Relaxed structures from a DFT study of an O vacancy in a stack of amorphous Ta2O5 between TiN(001) electrodes with 5.2 more O per nm²

They can include metastable forms and reference structures, such as a clean host or a free molecule. Learned potentials proposed many of the starting structures, and made any amorphous part.

A periodic cell (N65O111Ta40Ti65), relaxed in HSE06:
281
Lattice="10.79 0 0 0 10.79 0 -1.1909 1.031 29.9205" pbc="T T T"
Ti 4.636 4.659 0.024
Ti 9.631 1.39 0.095
Ti 0.615 3.831 0.147
Ti 6.342 7.203 0.145
Ti 10.434 7.931 0.088
Ti 7.96 9.671 0.062
Ti 7.1 2.915 0.158
Ti 1.315 10.446 0.179
N 5.054 2.555 0.316
N 2.604 4.239 0.278
N 6.765 5.038 0.339
N 0.083 5.912 0.305
N 4.221 6.761 0.311
N 8.391 7.543 0.298
N 1.786 8.426 0.336
N 5.933 9.245 0.325
N 10.068 10.047 0.344
N 3.412 0.128 0.445
N 7.556 0.903 0.35
N 0.957 1.76 0.351
N 9.219 3.373 0.359
Ti 5.512 0.5 0.458
N 7.146 2.987 2.336
N 0.517 3.839 2.328
N 4.656 4.661 2.321
Ti 6.756 5.099 2.349
N 8.815 5.483 2.346
N 2.168 6.32 2.343
Ti 4.251 6.696 2.35
N 6.316 7.137 2.308
N 10.471 7.97 2.326
N 1.33 10.464 2.324
Ti 3.33 0.127 2.439
N 5.496 0.513 2.368
Ti 7.641 0.913 2.444
N 9.648 1.337 2.36
Ti 0.934 1.737 2.395
N 3.002 2.184 2.402
Ti 5.035 2.662 2.42
Ti 9.223 3.436 2.385
Ti 2.592 4.215 2.366
Ti 0.069 5.923 2.358
Ti 8.377 7.535 2.369
Ti 1.801 8.414 2.384
N 3.836 8.812 2.356
Ti 5.881 9.151 2.42
N 7.986 9.632 2.353
Ti 10.097 10.037 2.386
N 2.594 4.249 4.439
N 0.084 5.902 4.434
Ti 6.335 7.177 4.435
Ti 5.532 0.481 4.452
N 7.567 0.925 4.497
Ti 9.593 1.361 4.487
N 0.922 1.76 4.478
Ti 3.03 2.184 4.549
N 5.073 2.583 4.485
Ti 7.124 2.961 4.481
N 9.217 3.416 4.472
Ti 0.523 3.889 4.485
Ti 4.632 4.675 4.477
N 6.728 5.069 4.483
Ti 8.837 5.464 4.479
Ti 2.133 6.312 4.488
N 4.242 6.735 4.46
N 8.394 7.559 4.468
Ti 10.456 7.924 4.482
N 1.744 8.384 4.455
Ti 3.838 8.784 4.498
N 5.911 9.212 4.483
Ti 7.969 9.676 4.48
N 10.043 10.053 4.478
Ti 1.327 10.445 4.452
N 3.417 10.873 4.497
Ti 0.893 1.671 6.547
Ti 2.606 4.207 6.527
Ti 0.031 5.941 6.511
Ti 4.317 6.675 6.541
Ti 1.767 8.457 6.516
N 5.501 0.503 6.6
Ti 7.592 0.912 6.555
N 9.628 1.342 6.648
N 3.004 2.165 6.636
Ti 5.125 2.611 6.572
N 7.15 2.998 6.644
Ti 9.159 3.431 6.57
N 0.498 3.834 6.576
N 4.663 4.644 6.638
Ti 6.734 5.103 6.612
N 8.791 5.498 6.623
N 2.169 6.31 6.594
N 6.305 7.145 6.608
Ti 8.315 7.541 6.58
N 10.454 7.988 6.597
N 3.823 8.789 6.594
Ti 5.876 9.198 6.564
N 7.977 9.64 6.623
Ti 10.089 10.066 6.561
N 1.333 10.46 6.614
Ti 3.371 10.903 6.565
N 0.962 1.758 8.601
Ti 2.998 2.158 8.615
N 5.089 2.547 8.635
N 9.205 3.44 8.579
Ti 0.516 3.892 8.594
N 2.566 4.213 8.584
N 0.068 5.933 8.556
N 4.25 6.702 8.631
N 8.353 7.55 8.604
N 1.726 8.384 8.576
N 5.881 9.203 8.565
N 10.058 10.081 8.641
N 3.393 10.88 8.633
N 7.577 0.928 8.7
N 6.724 5.109 8.684
Ti 2.155 6.288 8.708
Ti -0.268 7.96 8.699
Ti 3.78 8.729 8.688
Ti 5.512 0.477 8.91
Ti 9.648 1.355 8.886
Ti 7.178 2.97 8.887
Ti 4.597 4.612 8.932
Ti 8.787 5.539 8.934
Ti 7.994 9.675 8.854
Ti 1.314 10.465 8.944
Ti 6.256 7.193 9.005
O 0.248 4.068 10.471
O 3.633 8.835 10.529
O 2.198 6.09 10.639
O -0.337 7.99 10.586
O 10.055 1.537 10.748
O 7.399 3.178 10.726
O 4.322 4.194 10.696
O 7.74 9.553 10.666
O 1.603 10.461 10.691
O 5.241 10.996 10.671
O 8.895 5.822 10.771
O 6.137 7.521 10.771
O 3.162 1.699 11.133
Ta 3.47 10.462 11.359
Ta 0.017 2.898 11.78
Ta 9.728 7.066 11.955
Ta 6.717 8.848 12.078
Ta 3.852 3.129 12.232
Ta 2.134 5.717 12.392
O 1.755 3.562 12.488
O 5.635 2.682 12.557
Ta 7.37 3.472 12.568
O 9.384 3.642 12.644
O 8.097 7.73 12.712
O 4.8 9.549 12.723
O 0.277 5.981 12.804
O 2.814 7.336 13.018
O -0.231 8.592 13.12
O 7.416 10.406 13.114
O 3.729 4.87 13.177
O 6.813 5.137 13.233
O 2.464 10.08 13.192
O 10.197 0.478 13.71
O 5.604 7.542 13.696
O 3.636 2.034 14.009
O 7.794 2.223 13.957
Ta 0.766 9.751 14.021
Ta 3.884 8.48 14.125
Ta 8.431 0.512 14.392
Ta 5.825 5.851 14.766
O 1.723 8.355 15.038
O 5.587 3.915 15.167
O 8.224 9.675 15.403
Ta 4.541 2.398 15.544
O 4.189 6.863 15.477
O 5.871 0.938 15.635
O 4.165 9.657 15.591
O 7.338 6.443 15.663
O 9.909 7.703 15.905
O 0.38 10.29 15.874
O 3.164 3.55 16.218
O 1.073 5.633 16.33
O 8.982 1.193 16.363
O 0.704 2.576 16.574
Ta 0.828 7.455 16.605
Ta 8.116 8.255 16.576
O 6.251 8.776 16.952
Ta 5.284 10.446 16.992
Ta 0.122 0.902 17.098
O 5.531 5.537 17.08
O 4.103 1.359 17.311
Ta 1.759 4.08 17.327
O 7.802 3.427 17.434
O 2.559 7.951 17.426
Ta 3.991 6.762 17.54
Ta 7.242 5.185 17.777
O 8.446 6.615 17.922
O 8.782 9.069 18.086
O 6.752 11.288 18.091
Ta 8.136 1.691 18.213
O 3.003 5.376 18.181
O 1.579 11.16 18.164
O 0.196 7.582 18.419
O 4.129 10.076 18.576
O 9.876 1.086 18.692
O 2.488 2.866 18.798
O 0.449 4.268 18.787
O 4.764 7.572 18.997
Ta 3.11 1.001 19.164
O 6.89 5.127 19.514
Ta 9.401 7.724 19.498
O 8.037 2.39 19.985
O 7.45 7.923 20.213
Ta 3.747 8.773 20.208
O 4.648 1.216 20.339
Ta 1.169 3.502 20.349
O 9.182 6.188 20.492
O 2.572 10.284 20.59
O 1.842 1.69 20.744
O 2.875 7.348 20.937
O 9.695 8.965 20.939
O 2.333 4.702 21.027
Ta 7.209 6.27 21.247
O 7.14 10.577 21.164
O -0.475 3.329 21.251
O 5.35 5.957 21.396
O 4.85 9.241 21.561
Ta 8.465 2.982 21.785
Ta 8.104 9.2 21.947
Ta 5.612 0.771 21.96
O 7.89 4.678 22.182
Ta 3.555 5.839 22.174
O 6.666 2.217 22.256
Ta 2.058 11.43 22.465
O 7.453 7.531 22.686
O 4.014 1.343 22.943
O 3.988 4.283 23.127
O 0.417 11.013 23.105
O 1.85 6.02 23.227
O 9.104 2.079 23.302
O 1.849 2.35 23.303
O 4.228 7.24 23.343
O 2.851 9.877 23.416
O 8.804 10.061 23.41
O 5.863 10.281 23.505
Ta 4.451 9.046 23.786
Ta 3.333 2.914 24.388
Ta 9.682 11.479 24.498
Ta 1.373 5.933 24.98
O 0.476 7.642 25.089
O 5.137 3.074 25.317
O 2.399 4.228 25.276
O -0.25 5.085 25.509
O 0.292 1.362 25.594
O 4.566 8.681 25.614
O 2.985 1.479 25.73
O 8.365 1.243 25.822
O 7.862 4.299 25.936
O 9.555 10.006 25.94
O 5.492 5.919 26.079
O 2.661 6.8 26.059
Ta 6.082 4.172 26.425
O 1.306 9.854 26.387
O 9.217 7.231 26.466
Ta -0.075 8.579 26.622
Ta 9.16 5.452 26.795
Ta 4.317 7.168 26.837
Ta 1.664 11.681 26.91
Ta 8.792 11.199 27.503
O 1.885 2.528 28.114
O 7.658 6.026 28.133
O 0.781 7.65 28.119
O 5.834 3.747 28.181
O -0.637 4.854 28.241
O 3.668 5.884 28.209
O 5.019 8.179 28.242
O 9.367 9.275 28.219
O 7.079 10.729 28.181
O -0.077 11.493 28.185
O 8.532 2.198 28.264
O 2.7 10.576 28.261
Ti 1.855 3.068 29.785
Ti 7.604 6.393 29.839
Ti 0.986 7.445 29.895
Ti 2.668 9.955 29.902

A periodic cell (N65O112Ta40Ti65), relaxed in HSE06:
282
Lattice="10.79 0 0 0 10.79 0 -1.1909 1.031 29.9205" pbc="T T T"
Ti 4.649 4.664 0.015
Ti 7.964 9.679 0.041
Ti 9.641 1.395 0.072
Ti 7.107 2.93 0.149
Ti 0.625 3.839 0.144
Ti 6.351 7.201 0.129
Ti 10.429 7.943 0.071
Ti 1.312 10.456 0.152
N 7.557 0.913 0.346
N 0.96 1.769 0.335
N 5.062 2.56 0.312
N 2.603 4.253 0.267
N 6.77 5.049 0.335
N 0.088 5.922 0.297
N 4.221 6.771 0.303
N 8.396 7.555 0.288
N 1.787 8.434 0.326
N 5.938 9.261 0.32
N 10.071 10.057 0.342
N 3.42 0.137 0.436
N 9.218 3.38 0.353
Ti 5.515 0.517 0.461
N 9.654 1.349 2.345
N 7.151 2.999 2.339
N 0.519 3.847 2.317
N 4.663 4.673 2.311
N 8.819 5.494 2.344
N 2.173 6.33 2.331
Ti 4.258 6.703 2.345
N 6.324 7.148 2.301
N 10.474 7.983 2.322
N 7.991 9.642 2.346
N 1.335 10.476 2.315
Ti 3.326 0.141 2.434
N 5.502 0.525 2.365
Ti 7.658 0.92 2.443
Ti 0.926 1.752 2.391
N 3.009 2.196 2.402
Ti 5.043 2.684 2.427
Ti 9.234 3.429 2.381
Ti 2.595 4.234 2.364
Ti 6.756 5.122 2.352
Ti 0.079 5.928 2.357
Ti 8.38 7.561 2.366
Ti 1.809 8.418 2.376
N 3.84 8.826 2.352
Ti 5.887 9.146 2.422
Ti 10.104 10.061 2.384
N 2.597 4.264 4.441
N 0.089 5.913 4.438
Ti 6.352 7.18 4.437
N 1.75 8.4 4.444
Ti 1.338 10.447 4.449
Ti 5.532 0.515 4.462
N 7.573 0.941 4.512
Ti 9.598 1.379 4.476
N 0.928 1.771 4.474
Ti 3.039 2.18 4.544
N 5.08 2.601 4.492
Ti 7.128 2.983 4.485
N 9.224 3.43 4.481
Ti 0.525 3.904 4.466
Ti 4.644 4.673 4.457
N 6.736 5.079 4.488
Ti 8.853 5.475 4.47
Ti 2.123 6.34 4.475
N 4.247 6.75 4.459
N 8.396 7.57 4.47
Ti 10.451 7.925 4.473
Ti 3.852 8.819 4.487
N 5.919 9.23 4.482
Ti 7.969 9.686 4.468
N 10.044 10.065 4.477
N 3.424 10.886 4.486
Ti 0.864 1.709 6.546
Ti 2.607 4.237 6.525
Ti 0.035 5.91 6.51
Ti 4.325 6.672 6.54
Ti 1.768 8.463 6.5
Ti 3.387 10.922 6.549
N 5.504 0.527 6.599
Ti 7.608 0.917 6.591
N 9.626 1.359 6.644
N 3.008 2.185 6.63
Ti 5.135 2.666 6.572
Ti 9.187 3.431 6.594
N 0.506 3.845 6.586
N 4.671 4.662 6.614
Ti 6.738 5.122 6.628
N 8.8 5.508 6.595
N 2.172 6.325 6.571
N 6.318 7.156 6.614
Ti 8.327 7.564 6.583
N 10.456 7.997 6.582
N 3.833 8.807 6.579
Ti 5.902 9.205 6.564
N 7.979 9.65 6.61
Ti 10.068 10.102 6.559
N 1.336 10.479 6.596
N 7.16 3.023 6.657
N 1.732 8.403 8.53
N 0.961 1.746 8.583
Ti 3.004 2.16 8.588
N 9.249 3.464 8.614
N 2.592 4.248 8.56
N 0.074 5.924 8.578
N 4.242 6.708 8.618
N 8.37 7.567 8.618
N 5.894 9.22 8.576
N 10.05 10.098 8.642
N 3.411 10.902 8.599
N 7.582 0.942 8.706
N 5.069 2.626 8.712
N 6.727 5.117 8.709
Ti 2.14 6.349 8.687
Ti -0.291 8 8.685
Ti 3.814 8.77 8.677
Ti 0.528 3.883 8.756
Ti 5.505 0.508 8.935
Ti 7.175 3.067 8.921
Ti 1.331 10.468 8.915
Ti 9.668 1.359 8.958
Ti 6.27 7.148 9.001
Ti 7.966 9.645 8.981
Ti 4.497 4.619 9.108
Ti 8.865 5.573 9.081
O 0.661 3.755 10.54
O 2.121 6.278 10.54
O -0.309 8.035 10.524
O 3.638 8.827 10.476
O 1.631 10.459 10.65
O 10.009 1.547 10.743
O 7.493 3.243 10.701
O 7.712 9.477 10.729
O 5.222 11.052 10.656
O 9.048 5.838 10.823
O 6.167 7.4 10.759
O 4.006 4.431 10.9
O 3.205 1.696 11.236
Ta 3.471 10.433 11.381
Ta 0.191 2.615 11.997
Ta 9.943 7.205 12.04
Ta 2.315 5.66 12.234
Ta 6.698 8.639 12.206
O 5.704 2.788 12.397
Ta 3.878 3.034 12.38
Ta 7.506 3.475 12.582
O 4.786 9.432 12.615
O 9.539 3.498 12.693
O 1.946 3.701 12.689
O 0.49 6.015 12.712
O 8.228 7.669 12.784
O 0.761 1.116 13.049
O 2.959 7.218 12.955
O -0.039 8.707 12.969
O 2.587 10.03 13.149
O 7.096 10.223 13.234
O 6.902 5.072 13.282
O 4.099 4.926 13.451
O 5.647 7.478 13.639
O 7.735 2.121 13.879
Ta 0.671 10.153 13.895
O 3.808 1.972 14.042
Ta 3.792 8.556 14.092
O 9.555 10.682 14.104
Ta 5.506 5.707 14.61
Ta 7.882 11.189 14.64
O 1.758 8.504 14.92
O 5.75 3.781 15.273
O 4.125 6.952 15.392
O 4.329 9.731 15.503
O 6.066 0.966 15.697
Ta 4.63 2.346 15.656
O 7.229 6.326 15.7
O 9.854 7.921 15.747
O 7.32 9.62 15.783
O 0.639 10.593 15.759
O 3.213 3.479 16.23
O 1.108 5.76 16.244
O 8.944 1.086 16.441
Ta 0.919 7.582 16.445
Ta 8.108 8.01 16.426
O 0.658 2.741 16.609
O 5.356 5.5 16.968
Ta 5.434 10.246 17.034
Ta 0.148 1.066 17.078
O 5.775 8.34 17.201
O 4.24 1.26 17.336
Ta 1.89 4.253 17.342
O 2.587 8.001 17.334
O 7.693 3.344 17.443
Ta 7.147 5.145 17.535
Ta 4.183 7.013 17.51
O 8.499 6.474 17.774
O 3.059 5.524 18.039
O 8.604 8.9 17.98
Ta 8.122 1.638 18.233
O 0.169 7.712 18.227
O 6.806 11.126 18.169
O 1.593 11.264 18.163
O 4.159 10.02 18.608
O 9.901 1.191 18.709
O 2.567 2.914 18.782
O 0.568 4.386 18.784
Ta 3.159 1.01 19.136
O 4.603 7.475 19.247
O 6.79 5.272 19.303
Ta 9.388 7.694 19.343
O 8.016 2.365 20.008
O 7.458 7.927 20.13
Ta 1.237 3.551 20.324
O 9.152 6.146 20.339
Ta 3.692 8.793 20.316
O 4.682 1.197 20.359
O 2.543 10.339 20.597
O 1.918 1.756 20.743
O 9.734 8.92 20.797
O 2.396 4.745 21.032
Ta 7.207 6.236 21.079
O 2.792 7.433 21.137
O -0.435 3.334 21.205
O 7.137 10.52 21.206
O 5.347 5.923 21.397
O 4.833 9.28 21.642
Ta 8.513 2.977 21.749
Ta 8.177 9.13 21.859
Ta 5.641 0.766 21.984
O 7.892 4.67 22.061
Ta 3.595 5.873 22.203
O 6.713 2.192 22.282
Ta 2.083 11.476 22.443
O 7.51 7.482 22.566
O 4.007 1.384 22.938
O 0.431 11.037 23.078
O 4 4.309 23.186
O 9.138 2.066 23.292
O 1.84 2.383 23.314
O 1.85 5.973 23.267
O 4.266 7.254 23.395
O 2.839 9.915 23.428
O 8.858 9.999 23.355
O 5.821 10.345 23.589
Ta 4.436 9.086 23.809
Ta 3.343 2.918 24.375
Ta 9.698 11.434 24.424
Ta 1.384 5.884 25.003
O 0.484 7.615 25.097
O 5.142 3.054 25.339
O 2.403 4.205 25.328
O -0.267 5.059 25.505
O 0.29 1.332 25.576
O 2.996 1.461 25.723
O 4.546 8.713 25.651
O 8.374 1.213 25.788
O 7.849 4.293 25.937
O 9.564 9.981 25.917
O 5.485 5.925 26.064
O 2.662 6.792 26.077
Ta 6.071 4.177 26.423
O 1.319 9.84 26.384
O 9.215 7.22 26.472
Ta -0.069 8.567 26.598
Ta 9.158 5.44 26.784
Ta 4.319 7.183 26.814
Ta 1.657 11.677 26.868
Ta 8.793 11.201 27.455
O 1.882 2.526 28.102
O 7.649 6.033 28.134
O 0.785 7.649 28.121
O 8.535 2.2 28.248
O 5.836 3.758 28.19
O -0.644 4.854 28.241
O 3.68 5.886 28.215
O 5.03 8.174 28.246
O 9.358 9.279 28.212
O 7.082 10.74 28.17
O -0.086 11.494 28.174
O 2.697 10.572 28.256
Ti 1.857 3.07 29.762
Ti 7.605 6.403 29.829
Ti 0.995 7.458 29.882
Ti 2.679 9.973 29.886
